Relaxed structures from a DFT study of gaseous MoMeCl2; name: dichloro(methyl)molybdenum

They can include metastable forms and fragments. An ion may have rearranged or come apart. Learned potentials proposed many of the starting structures.

The neutral form of MoMeCl2 (1 C, 2 Cl, 3 H and 1 Mo atoms, quartet), relaxed in ωB97X-D3(BJ):
7
pbc="F F F"
Mo -0.119 -0.013 1.061
C 0.045 -0.071 -1.006
H -0.959 0.065 -1.428
H 0.72 0.689 -1.41
H 0.402 -1.069 -1.29
Cl -1.618 1.46 1.882
Cl 1.529 -1.06 2.191

The cation of MoMeCl2 (1 C, 2 Cl, 3 H and 1 Mo atoms, charge +1, triplet), relaxed in ωB97X-D3(BJ):
7
pbc="F F F"
Mo -0.342 -0.291 1.027
C 0.113 0.024 -0.926
H -0.842 0.202 -1.439
H 0.798 0.863 -1.072
H 0.554 -0.913 -1.294
Cl -1.647 1.292 1.698
Cl 1.366 -1.178 2.006

The anion of MoMeCl2 (1 C, 2 Cl, 3 H and 1 Mo atoms, charge -1, quintet), relaxed in ωB97X-D3(BJ):
7
pbc="F F F"
Mo 0.085 0.327 1.212
C -0.047 -0.235 -0.853
H -1.003 -0.743 -1.042
H -0.017 0.652 -1.5
H 0.765 -0.913 -1.147
Cl -1.59 2.074 1.287
Cl 1.806 -1.162 2.044
